Relaxed structures: Pm-3m HoHg(110) on P21/c Co2Al9(001)

6 cells of HoHg(110) on 3 of Co2Al9(001), with [1-11] along [010]; the film is strained by +2.5% and −1.9% in the plane and −0.2% along its normal. The learned potential PET-MAD placed the film on the substrate, for up to three pairs of terminations. DFT then relaxed up to 6 Å on each side of the interface, with the rest of the substrate held and the rest of the film rigid, and the same atoms of each slab alone.

The interface (81 Al, 18 Co, 30 Hg and 30 Ho atoms), relaxed in r2SCAN+rVV10:
159
Lattice="0 6.2156 0 -18.3809 0 0 0 0 38.4" pbc="T T F"
Co -17.84 2.336 7.213
Co -11.713 2.336 7.213
Co -5.586 2.336 7.213
Al -16.474 0.555 7.405
Al -10.347 0.555 7.405
Al -4.22 0.555 7.405
Al -13.47 0.927 7.351
Al -7.343 0.927 7.351
Al -1.216 0.927 7.351
Al -16.071 3.698 7.637
Al -9.944 3.698 7.637
Al -3.817 3.698 7.637
Al -13.126 4.049 7.646
Al -6.999 4.049 7.646
Al -0.873 4.049 7.646
Co -14.779 5.516 8.423
Co -8.653 5.516 8.423
Co -2.526 5.516 8.423
Al -17.884 2.427 9.497
Al -11.757 2.427 9.497
Al -5.63 2.427 9.497
Al -15.383 1.248 9.838
Al -9.256 1.248 9.838
Al -3.129 1.248 9.838
Al -16.719 5.065 9.914
Al -10.592 5.065 9.914
Al -4.465 5.065 9.914
Al -13.05 6.162 9.871
Al -6.923 6.162 9.871
Al -0.796 6.162 9.871
Al -14.356 3.788 10.201
Al -8.229 3.788 10.201
Al -2.103 3.788 10.201
Co -17.395 0.729 11.232
Co -11.268 0.729 11.232
Co -5.141 0.729 11.232
Al -13.366 1.821 11.747
Al -7.239 1.821 11.747
Al -1.112 1.821 11.747
Al -16.473 2.89 11.786
Al -10.346 2.89 11.786
Al -4.219 2.89 11.786
Al -12.274 4.902 12.108
Al -6.147 4.902 12.108
Al -0.02 4.902 12.108
Al -15.291 5.996 12.098
Al -9.164 5.996 12.098
Al -3.037 5.996 12.098
Co -14.379 3.838 12.642
Co -8.252 3.838 12.642
Co -2.125 3.838 12.642
Al -17.498 0.689 13.669
Al -11.371 0.682 13.704
Al -5.206 0.702 13.72
Al -15.03 1.866 13.949
Al -8.913 1.895 13.99
Al -2.776 1.933 14.039
Al -0.384 3.119 14.013
Al -16.355 4.325 14.01
Al -10.241 4.287 14.049
Al -12.648 3.073 14.069
Al -6.518 3.101 14.069
Al -4.103 4.311 14.059
Al -7.774 5.526 14.42
Al -13.868 5.513 14.457
Al -1.663 5.532 14.451
Co -16.987 2.391 15.295
Co -10.882 2.343 15.419
Co -4.741 2.435 15.463
Al -16.019 0.24 16.044
Al -0.672 1.329 15.997
Al -9.913 0.238 16.052
Al -3.777 0.327 16.125
Al -6.786 1.305 16.099
Al -14.9 3.319 16.14
Al -12.975 1.314 16.176
Al -8.82 3.322 16.244
Al -17.957 4.525 16.211
Al -2.62 3.368 16.335
Al -11.822 4.409 16.297
Al -5.687 4.524 16.276
Co -7.836 5.455 16.852
Co -13.985 5.389 16.973
Co -1.655 5.55 16.977
Al -17.032 2.355 17.587
Al -10.9 2.248 17.878
Al -4.779 2.452 17.932
Al -8.466 1.135 18.277
Al -2.202 1.372 18.29
Al -15.902 4.682 18.347
Al -9.74 4.933 18.32
Al -3.521 5.049 18.348
Al -18.121 0.065 18.351
Al -14.759 1.018 18.358
Al -13.397 3.365 18.352
Al -7.227 3.635 18.368
Al -12.193 6.034 18.384
Al -6.038 6.125 18.414
Al -0.906 3.744 18.457
Hg -4.442 1.047 20.44
Ho -16.978 2.304 20.439
Hg -11.055 3.722 20.493
Hg -7.824 5.246 20.615
Ho -10.656 0.672 20.702
Ho -4.855 4.14 20.735
Ho -13.936 5.086 20.747
Ho -1.654 5.86 20.739
Hg -13.872 1.89 20.771
Hg -1.697 2.814 20.832
Hg -16.994 5.42 20.829
Ho -7.447 2.092 20.909
Ho -9.368 4.401 23.142
Hg -0.201 1.13 23.2
Ho -3.276 2.111 23.238
Hg -15.377 3.5 23.184
Ho -6.206 0.064 23.269
Ho -15.497 0.436 23.302
Ho -12.337 2.454 23.258
Ho -0.079 4.18 23.305
Hg -9.288 1.317 23.373
Hg -6.231 3.231 23.418
Hg -3.135 5.23 23.377
Hg -12.385 5.561 23.374
Ho -10.837 0.225 25.84
Ho -1.647 0.225 25.84
Hg -13.901 1.261 25.84
Hg -4.71 1.261 25.84
Ho -16.964 2.297 25.84
Ho -7.774 2.297 25.84
Hg -10.837 3.333 25.84
Hg -1.647 3.333 25.84
Ho -13.901 4.369 25.84
Ho -4.71 4.369 25.84
Hg -16.964 5.405 25.84
Hg -7.774 5.405 25.84
Ho -15.433 0.219 28.46
Ho -6.242 0.219 28.46
Hg -9.297 1.264 28.495
Hg -0.107 1.264 28.495
Ho -12.369 2.291 28.46
Ho -3.179 2.291 28.46
Hg -15.424 3.336 28.495
Hg -6.234 3.336 28.495
Ho -9.306 4.363 28.46
Ho -0.115 4.363 28.46
Hg -12.361 5.407 28.495
Hg -3.17 5.407 28.495
Ho -10.828 0.227 31.093
Ho -1.638 0.227 31.093
Hg -13.893 1.26 31.099
Hg -4.703 1.26 31.099
Ho -16.955 2.299 31.093
Ho -7.764 2.299 31.093
Hg -10.83 3.331 31.099
Hg -1.639 3.331 31.099
Ho -13.891 4.37 31.093
Ho -4.701 4.37 31.093
Hg -16.957 5.403 31.099
Hg -7.766 5.403 31.099

The strained slab of Pm-3m HoHg(110) alone (30 Hg and 30 Ho atoms), relaxed in r2SCAN+rVV10:
60
Lattice="0 6.2156 0 -18.3809 0 0 0 0 24" pbc="T T F"
Ho -10.837 0.222 6.887
Ho -1.639 0.214 6.887
Ho -16.964 2.294 6.887
Ho -7.766 2.286 6.887
Ho -13.893 4.358 6.887
Ho -4.71 4.366 6.887
Hg -13.899 1.252 6.978
Hg -4.702 1.257 6.978
Hg -10.829 3.329 6.979
Hg -1.645 3.323 6.978
Hg -16.956 5.401 6.978
Hg -7.773 5.395 6.978
Hg -9.302 1.254 9.392
Hg -0.111 1.254 9.393
Hg -15.429 3.325 9.392
Hg -6.238 3.325 9.394
Hg -12.365 5.398 9.393
Hg -3.176 5.397 9.392
Ho -15.429 0.218 9.481
Ho -6.239 0.218 9.484
Ho -12.366 2.291 9.485
Ho -3.175 2.29 9.48
Ho -9.302 4.362 9.48
Ho -0.112 4.362 9.485
Ho -10.835 0.22 12.015
Ho -1.645 0.22 12.015
Hg -13.899 1.256 12.015
Hg -4.708 1.256 12.015
Ho -16.962 2.292 12.015
Ho -7.772 2.292 12.015
Hg -10.835 3.328 12.015
Hg -1.645 3.328 12.015
Ho -13.899 4.364 12.015
Ho -4.708 4.364 12.015
Hg -16.962 5.399 12.015
Hg -7.772 5.399 12.015
Ho -15.431 0.214 14.636
Ho -6.24 0.214 14.636
Ho -12.367 2.286 14.636
Ho -3.177 2.286 14.636
Ho -9.303 4.358 14.636
Ho -0.113 4.358 14.636
Hg -9.295 1.259 14.67
Hg -0.104 1.259 14.67
Hg -15.422 3.331 14.67
Hg -6.231 3.331 14.67
Hg -12.358 5.403 14.67
Hg -3.168 5.403 14.67
Ho -10.826 0.222 17.268
Ho -1.635 0.222 17.268
Hg -13.891 1.255 17.274
Hg -4.701 1.255 17.274
Ho -16.953 2.294 17.268
Ho -7.762 2.294 17.268
Hg -10.828 3.326 17.274
Hg -1.637 3.326 17.274
Ho -13.889 4.365 17.268
Ho -4.699 4.365 17.268
Hg -16.955 5.398 17.274
Hg -7.764 5.398 17.274

The interface (81 Al, 18 Co, 30 Hg and 30 Ho atoms), relaxed in r2SCAN+rVV10:
159
Lattice="0 6.2156 0 -18.3809 0 0 0 0 38.4" pbc="T T F"
Al -12.339 0.466 7.387
Al -6.212 0.466 7.387
Al -0.085 0.466 7.387
Al -15.903 1.768 7.494
Al -9.776 1.768 7.494
Al -3.649 1.768 7.494
Al -13.624 3.06 7.466
Al -7.497 3.06 7.466
Al -1.37 3.06 7.466
Al -17.23 4.339 7.561
Al -11.103 4.339 7.561
Al -4.976 4.339 7.561
Al -14.763 5.468 7.942
Al -8.636 5.468 7.942
Al -2.509 5.468 7.942
Co -17.845 2.356 8.781
Co -11.718 2.356 8.781
Co -5.591 2.356 8.781
Al -13.845 1.359 9.52
Al -7.718 1.359 9.52
Al -1.591 1.359 9.52
Al -16.907 0.222 9.556
Al -10.78 0.222 9.556
Al -4.653 0.222 9.556
Al -15.738 3.346 9.719
Al -9.611 3.346 9.719
Al -3.484 3.346 9.719
Al -12.73 4.42 9.737
Al -6.603 4.42 9.737
Al -0.476 4.42 9.737
Co -14.805 5.493 10.366
Co -8.678 5.493 10.366
Co -2.551 5.493 10.366
Al -17.897 2.414 11.316
Al -11.77 2.414 11.316
Al -5.643 2.414 11.316
Al -15.434 1.211 11.722
Al -9.307 1.211 11.722
Al -3.18 1.211 11.722
Al -13.029 6.21 11.729
Al -6.902 6.21 11.729
Al -0.775 6.21 11.729
Al -16.756 4.986 11.776
Al -10.629 4.986 11.776
Al -4.502 4.986 11.776
Al -14.302 3.813 12.07
Al -8.175 3.813 12.07
Al -2.048 3.813 12.07
Co -17.4 0.73 13.111
Co -11.273 0.73 13.111
Co -5.146 0.73 13.111
Al -1.089 1.793 13.62
Al -7.251 1.8 13.683
Al -10.32 2.865 13.679
Al -4.252 2.896 13.656
Al -13.327 1.813 13.755
Al -16.5 2.915 13.758
Al -3.034 5.983 13.948
Al -12.236 4.819 14.008
Al -18.379 4.905 13.98
Al -6.143 4.902 13.99
Al -15.413 5.904 13.989
Al -9.185 5.976 13.979
Co -2.083 3.822 14.488
Co -14.368 3.808 14.566
Co -8.231 3.843 14.556
Al -11.311 0.802 15.524
Al -5.219 0.756 15.489
Al -17.475 0.583 15.677
Al -2.715 1.911 15.731
Al -15.096 1.852 15.88
Al -8.88 1.939 15.922
Al -0.214 3.054 15.871
Al -10.309 4.314 15.945
Al -4.051 4.311 15.899
Al -6.497 3.153 15.998
Al -13.843 5.679 16.054
Al -1.6 5.414 16.23
Al -7.724 5.6 16.272
Al -12.851 3.234 16.41
Al -16.117 4.269 16.362
Co -4.704 2.427 17.239
Co -10.764 2.381 17.388
Co -17.038 2.297 17.498
Al -3.648 0.359 17.555
Al -9.796 0.226 17.88
Al -12.657 0.941 17.876
Al -0.729 1.045 17.886
Al -15.928 0.208 18.049
Al -6.573 1.309 18.048
Al -2.625 3.135 18.09
Al -8.79 3.614 18.122
Al -18.253 4.381 18.208
Al -5.461 4.584 18.166
Co -13.956 5.035 18.342
Al -14.782 2.75 18.359
Al -11.669 4.333 18.535
Co -2.054 5.332 18.646
Co -7.643 5.564 18.684
Ho -10.207 2.09 20.308
Ho -4.146 0.559 20.357
Ho -16.139 4.471 20.392
Hg -16.296 1.423 20.538
Ho -0.856 2.476 20.515
Hg -3.87 3.644 20.453
Ho -13.19 0.062 20.609
Hg -13.249 3.213 20.605
Hg -9.877 5.257 20.585
Hg -7.219 1.065 20.716
Ho -6.929 4.06 20.69
Hg -0.716 5.596 20.79
Ho -11.584 4.264 23.034
Ho -2.45 4.465 23.038
Hg -2.401 1.32 23.095
Ho -14.691 2.268 23.093
Ho -5.446 2.272 23.12
Hg -8.646 3.212 23.114
Hg -17.753 3.445 23.099
Hg -14.674 5.338 23.146
Hg -5.49 5.428 23.145
Ho -8.568 0.123 23.168
Ho -17.636 0.331 23.158
Hg -11.555 1.143 23.17
Ho -13.142 0.203 25.666
Ho -3.951 0.203 25.666
Hg -16.205 1.239 25.666
Hg -7.015 1.239 25.666
Ho -10.078 2.275 25.666
Ho -0.888 2.275 25.666
Hg -13.142 3.311 25.666
Hg -3.951 3.311 25.666
Ho -16.205 4.347 25.666
Ho -7.015 4.347 25.666
Hg -10.078 5.383 25.666
Hg -0.888 5.383 25.666
Ho -17.737 0.198 28.287
Ho -8.547 0.198 28.287
Hg -11.602 1.242 28.321
Hg -2.411 1.242 28.321
Ho -14.674 2.269 28.287
Ho -5.483 2.269 28.287
Hg -17.729 3.314 28.321
Hg -8.538 3.314 28.321
Ho -11.61 4.341 28.287
Ho -2.42 4.341 28.287
Hg -14.665 5.386 28.321
Hg -5.475 5.386 28.321
Ho -13.133 0.205 30.919
Ho -3.942 0.205 30.919
Hg -16.198 1.238 30.925
Hg -7.008 1.238 30.925
Ho -10.069 2.277 30.919
Ho -0.879 2.277 30.919
Hg -13.135 3.31 30.925
Hg -3.944 3.31 30.925
Ho -16.196 4.349 30.919
Ho -7.006 4.349 30.919
Hg -10.071 5.381 30.925
Hg -0.881 5.381 30.925
